Relaxed structures from a DFT study of AlAs (F-43m); in shear on (111) along [11-2]

They can include metastable forms, forms that only their symmetry keeps from distorting, and reference structures, such as a clean host or a free molecule. Many lattices were held, and may come from another functional.

The crystal (AlAs), relaxed in r2SCAN with its shear strain held at 1.4% and its other strains free:
{"group": "Cm", "cell": {"a": 6.919, "b": 4.02, "c": 4.037, "beta": 125.54}, "sites": [["Al", "2a", 0.4997, 0.5, 0.9994], ["As", "2a", 0.2503, 0.5, 0.2506]]}

The crystal (AlAs), relaxed in r2SCAN with its shear strain held at 3.5% and its other strains free:
{"group": "Cm", "cell": {"a": 6.874, "b": 4.032, "c": 4.073, "beta": 125.99}, "sites": [["Al", "2a", 0.4993, 0.5, 0.9987], ["As", "2a", 0.2507, 0.5, 0.2513]]}

The crystal (AlAs), relaxed in r2SCAN with its shear strain held at 7% and its other strains free:
{"group": "Cm", "cell": {"a": 6.806, "b": 4.053, "c": 4.134, "beta": 126.84}, "sites": [["Al", "2a", 0.4985, 0.5, 0.9976], ["As", "2a", 0.2515, 0.5, 0.2524]]}

The crystal (AlAs), relaxed in r2SCAN with its shear strain held at 10.5% and its other strains free:
{"group": "Cm", "cell": {"a": 6.744, "b": 4.075, "c": 4.194, "beta": 127.79}, "sites": [["Al", "2a", 0.4977, 0.5, 0.9967], ["As", "2a", 0.2523, 0.5, 0.2533]]}

The crystal (AlAs), relaxed in r2SCAN with its shear strain held at 14% and its other strains free:
{"group": "Cm", "cell": {"a": 6.687, "b": 4.097, "c": 4.254, "beta": 128.81}, "sites": [["Al", "2a", 0.4967, 0.5, 0.9957], ["As", "2a", 0.2533, 0.5, 0.2543]]}

The crystal (AlAs), relaxed in r2SCAN with its shear strain held at 17.5% and its other strains free:
{"group": "Cm", "cell": {"a": 6.636, "b": 4.119, "c": 4.314, "beta": 129.9}, "sites": [["Al", "2a", 0.4958, 0.5, 0.995], ["As", "2a", 0.2542, 0.5, 0.255]]}

The crystal (AlAs), relaxed in r2SCAN with its shear strain held at 21% and its other strains free:
{"group": "Cm", "cell": {"a": 6.589, "b": 4.141, "c": 4.373, "beta": 131.02}, "sites": [["Al", "2a", 0.4947, 0.5, 0.994], ["As", "2a", 0.2553, 0.5, 0.256]]}

The crystal (AlAs), relaxed in r2SCAN with its shear strain held at 24.5% and its other strains free:
{"group": "Cm", "cell": {"a": 6.547, "b": 4.163, "c": 4.431, "beta": 132.17}, "sites": [["Al", "2a", 0.4936, 0.5, 0.9931], ["As", "2a", 0.2564, 0.5, 0.2569]]}

The crystal (AlAs), relaxed in r2SCAN with its shear strain held at 28% and its other strains free:
{"group": "Cm", "cell": {"a": 6.509, "b": 4.181, "c": 4.49, "beta": 133.33}, "sites": [["Al", "2a", 0.4922, 0.5, 0.9919], ["As", "2a", 0.2578, 0.5, 0.2581]]}

The crystal (AlAs), relaxed in r2SCAN with its shear strain held at 31.5% and its other strains free:
{"group": "Cm", "cell": {"a": 6.48, "b": 4.197, "c": 4.55, "beta": 134.52}, "sites": [["Al", "2a", 0.4904, 0.5, 0.9904], ["As", "2a", 0.2596, 0.5, 0.2596]]}

The crystal (AlAs), relaxed in r2SCAN with its shear strain held at 35% and its other strains free:
{"group": "Cm", "cell": {"a": 6.439, "b": 4.206, "c": 4.507, "beta": 134.27}, "sites": [["Al", "2a", 0.0002, 0, 0.0119], ["As", "2a", 0.4998, 0, 0.7381]]}

The crystal (AlAs), relaxed in r2SCAN with its shear strain held at 38.5% and its other strains free:
{"group": "Cm", "cell": {"a": 6.39, "b": 4.214, "c": 4.394, "beta": 133.03}, "sites": [["Al", "2a", 0.0004, 0, 0.0151], ["As", "2a", 0.4996, 0, 0.7349]]}

The crystal (AlAs), relaxed in r2SCAN with its shear strain held at 49% and its other strains free:
{"group": "Cm", "cell": {"a": 6.286, "b": 4.183, "c": 4.084, "beta": 129.27}, "sites": [["Al", "2a", 0.0013, 0, 0.0313], ["As", "2a", 0.4987, 0, 0.7187]]}

The crystal (AlAs), relaxed in r2SCAN with its shear strain held at 45.5% and its other strains free:
{"group": "Cm", "cell": {"a": 6.312, "b": 4.204, "c": 4.182, "beta": 130.53}, "sites": [["Al", "2a", 0.001, 0, 0.0246], ["As", "2a", 0.499, 0, 0.7254]]}

The crystal (AlAs), relaxed in r2SCAN with its shear strain held at 42% and its other strains free:
{"group": "Cm", "cell": {"a": 6.35, "b": 4.212, "c": 4.286, "beta": 131.8}, "sites": [["Al", "2a", 0.0007, 0, 0.0195], ["As", "2a", 0.4993, 0, 0.7305]]}

The crystal (AlAs), relaxed in PBEsol with its shear strain held at 1.4% and its other strains free:
{"group": "Cm", "cell": {"a": 6.919, "b": 4.02, "c": 4.037, "beta": 125.54}, "sites": [["Al", "2a", 0.4997, 0.5, 0.9994], ["As", "2a", 0.2503, 0.5, 0.2506]]}

The crystal (AlAs), relaxed in PBEsol with its shear strain held at 3.5% and its other strains free:
{"group": "Cm", "cell": {"a": 6.874, "b": 4.033, "c": 4.073, "beta": 125.99}, "sites": [["Al", "2a", 0.4992, 0.5, 0.9986], ["As", "2a", 0.2508, 0.5, 0.2514]]}

The crystal (AlAs), relaxed in PBEsol with its shear strain held at 7% and its other strains free:
{"group": "Cm", "cell": {"a": 6.805, "b": 4.054, "c": 4.133, "beta": 126.85}, "sites": [["Al", "2a", 0.4984, 0.5, 0.9974], ["As", "2a", 0.2516, 0.5, 0.2526]]}

The crystal (AlAs), relaxed in PBEsol with its shear strain held at 10.5% and its other strains free:
{"group": "Cm", "cell": {"a": 6.742, "b": 4.076, "c": 4.193, "beta": 127.82}, "sites": [["Al", "2a", 0.4976, 0.5, 0.9966], ["As", "2a", 0.2524, 0.5, 0.2534]]}

The crystal (AlAs), relaxed in PBEsol with its shear strain held at 14% and its other strains free:
{"group": "Cm", "cell": {"a": 6.684, "b": 4.098, "c": 4.252, "beta": 128.83}, "sites": [["Al", "2a", 0.4966, 0.5, 0.9955], ["As", "2a", 0.2534, 0.5, 0.2545]]}

The crystal (AlAs), relaxed in PBEsol with its shear strain held at 17.5% and its other strains free:
{"group": "Cm", "cell": {"a": 6.631, "b": 4.121, "c": 4.311, "beta": 129.91}, "sites": [["Al", "2a", 0.4955, 0.5, 0.9946], ["As", "2a", 0.2545, 0.5, 0.2554]]}

The crystal (AlAs), relaxed in PBEsol with its shear strain held at 21% and its other strains free:
{"group": "Cm", "cell": {"a": 6.583, "b": 4.144, "c": 4.368, "beta": 131.04}, "sites": [["Al", "2a", 0.4944, 0.5, 0.9937], ["As", "2a", 0.2556, 0.5, 0.2563]]}

The crystal (AlAs), relaxed in PBEsol with its shear strain held at 24.5% and its other strains free:
{"group": "Cm", "cell": {"a": 6.538, "b": 4.165, "c": 4.425, "beta": 132.2}, "sites": [["Al", "2a", 0.4931, 0.5, 0.9926], ["As", "2a", 0.2569, 0.5, 0.2574]]}

The crystal (AlAs), relaxed in PBEsol with its shear strain held at 28% and its other strains free:
{"group": "Cm", "cell": {"a": 6.498, "b": 4.182, "c": 4.483, "beta": 133.36}, "sites": [["Al", "2a", 0.4913, 0.5, 0.991], ["As", "2a", 0.2587, 0.5, 0.259]]}

The crystal (AlAs), relaxed in PBEsol with its shear strain held at 35% and its other strains free:
{"group": "Cm", "cell": {"a": 6.42, "b": 4.202, "c": 4.49, "beta": 134.25}, "sites": [["Al", "2a", 0.0002, 0, 0.0143], ["As", "2a", 0.4998, 0, 0.7357]]}

The crystal (AlAs), relaxed in PBEsol with its shear strain held at 38.5% and its other strains free:
{"group": "Cm", "cell": {"a": 6.368, "b": 4.207, "c": 4.373, "beta": 133.03}, "sites": [["Al", "2a", 0.0005, 0, 0.0182], ["As", "2a", 0.4995, 0, 0.7318]]}

The crystal (AlAs), relaxed in PBEsol with its shear strain held at 31.5% and its other strains free:
{"group": "Cm", "cell": {"a": 6.463, "b": 4.194, "c": 4.54, "beta": 134.55}, "sites": [["Al", "2a", 0.4888, 0.5, 0.9887], ["As", "2a", 0.2612, 0.5, 0.2613]]}

The crystal (AlAs), relaxed in RPBE with the lattice free:
{"group": "F-43m", "cell": {"a": 5.769}, "sites": [["Al", "4a", 0, 0, 0], ["As", "4d", 0.25, 0.25, 0.75]]}

The crystal (AlAs), relaxed in RPBE with its shear strain held at 1.4% and its other strains free:
{"group": "Cm", "cell": {"a": 7.034, "b": 4.086, "c": 4.104, "beta": 125.54}, "sites": [["Al", "2a", 0.4997, 0.5, 0.9995], ["As", "2a", 0.2503, 0.5, 0.2505]]}

The crystal (AlAs), relaxed in RPBE with its shear strain held at 3.5% and its other strains free:
{"group": "Cm", "cell": {"a": 6.988, "b": 4.098, "c": 4.141, "beta": 125.98}, "sites": [["Al", "2a", 0.4993, 0.5, 0.9987], ["As", "2a", 0.2507, 0.5, 0.2513]]}

The crystal (AlAs), relaxed in RPBE with its shear strain held at 7% and its other strains free:
{"group": "Cm", "cell": {"a": 6.919, "b": 4.117, "c": 4.203, "beta": 126.82}, "sites": [["Al", "2a", 0.4985, 0.5, 0.9976], ["As", "2a", 0.2515, 0.5, 0.2524]]}

The crystal (AlAs), relaxed in RPBE with its shear strain held at 10.5% and its other strains free:
{"group": "Cm", "cell": {"a": 6.857, "b": 4.138, "c": 4.265, "beta": 127.76}, "sites": [["Al", "2a", 0.4977, 0.5, 0.9967], ["As", "2a", 0.2523, 0.5, 0.2533]]}

The crystal (AlAs), relaxed in RPBE with its shear strain held at 14% and its other strains free:
{"group": "Cm", "cell": {"a": 6.799, "b": 4.159, "c": 4.326, "beta": 128.77}, "sites": [["Al", "2a", 0.4968, 0.5, 0.9958], ["As", "2a", 0.2532, 0.5, 0.2542]]}

The crystal (AlAs), relaxed in RPBE with its shear strain held at 17.5% and its other strains free:
{"group": "Cm", "cell": {"a": 6.748, "b": 4.181, "c": 4.388, "beta": 129.86}, "sites": [["Al", "2a", 0.4959, 0.5, 0.995], ["As", "2a", 0.2541, 0.5, 0.255]]}

The crystal (AlAs), relaxed in RPBE with its shear strain held at 21% and its other strains free:
{"group": "Cm", "cell": {"a": 6.702, "b": 4.203, "c": 4.448, "beta": 130.99}, "sites": [["Al", "2a", 0.4948, 0.5, 0.9941], ["As", "2a", 0.2552, 0.5, 0.2559]]}

The crystal (AlAs), relaxed in RPBE with its shear strain held at 24.5% and its other strains free:
{"group": "Cm", "cell": {"a": 6.66, "b": 4.222, "c": 4.508, "beta": 132.14}, "sites": [["Al", "2a", 0.4935, 0.5, 0.993], ["As", "2a", 0.2565, 0.5, 0.257]]}

The crystal (AlAs), relaxed in RPBE with its shear strain held at 28% and its other strains free:
{"group": "Cm", "cell": {"a": 6.623, "b": 4.24, "c": 4.568, "beta": 133.33}, "sites": [["Al", "2a", 0.4921, 0.5, 0.9918], ["As", "2a", 0.2579, 0.5, 0.2582]]}

The crystal (AlAs), relaxed in RPBE with its shear strain held at 31.5% and its other strains free:
{"group": "Cm", "cell": {"a": 6.592, "b": 4.254, "c": 4.628, "beta": 134.52}, "sites": [["Al", "2a", 0.4901, 0.5, 0.99], ["As", "2a", 0.2599, 0.5, 0.26]]}

The crystal (AlAs), relaxed in RPBE with its shear strain held at 38.5% and its other strains free:
{"group": "Cm", "cell": {"a": 6.495, "b": 4.268, "c": 4.466, "beta": 133.03}, "sites": [["Al", "2a", 0.0004, 0, 0.0161], ["As", "2a", 0.4996, 0, 0.7339]]}

The crystal (AlAs), relaxed in RPBE with its shear strain held at 42% and its other strains free:
{"group": "Cm", "cell": {"a": 6.444, "b": 4.271, "c": 4.35, "beta": 131.76}, "sites": [["Al", "2a", 0.0007, 0, 0.0203], ["As", "2a", 0.4993, 0, 0.7297]]}

The crystal (AlAs), relaxed in RPBE with its shear strain held at 45.5% and its other strains free:
{"group": "Cm", "cell": {"a": 6.409, "b": 4.256, "c": 4.244, "beta": 130.52}, "sites": [["Al", "2a", 0.0011, 0, 0.0265], ["As", "2a", 0.4989, 0, 0.7235]]}

The crystal (AlAs), relaxed in RPBE with its shear strain held at 35% and its other strains free:
{"group": "Cm", "cell": {"a": 6.548, "b": 4.262, "c": 4.583, "beta": 134.28}, "sites": [["Al", "2a", 0.0002, 0, 0.0128], ["As", "2a", 0.4998, 0, 0.7372]]}
